Relaxed point defects in ErPt5Al2 (I4/mmm)

Each is one defect in a periodic cell, named by the atoms that it adds and removes. Nearby atoms may have rearranged, and its site needn't be the most stable one. Unless it was free, the lattice is the bulk crystal's, which may come from another functional.

One interstitial C atom (Al4CEr2Pt10), relaxed in r2SCAN with the lattice free:
17
Lattice="4.042 4.2195 -0.1083 2.0466 -1.9457 -7.5993 0.0468 0.3434 -15.2863" pbc="T T T"
Al 2.093 -1.666 -19.081
Pt 2.093 0.78 -17.58
Pt 4.268 2.519 -17.463
C 2.136 -1.054 -16.676
Er 4.024 0.297 -15.26
Er 0.173 0.339 -15.249
Pt 4.063 2.389 -13.138
Pt 2.071 0.27 -13.033
Al 2.072 -1.84 -11.485
Al 4.146 0.375 -11.541
Al 2.105 2.383 -11.504
Pt 4.132 2.276 -9.876
Pt 1.973 0.244 -9.809
Pt 4.098 0.245 -7.651
Pt 4.086 4.219 -7.455
Pt 4.101 2.17 -5.528
Pt 2.096 0.098 -5.389
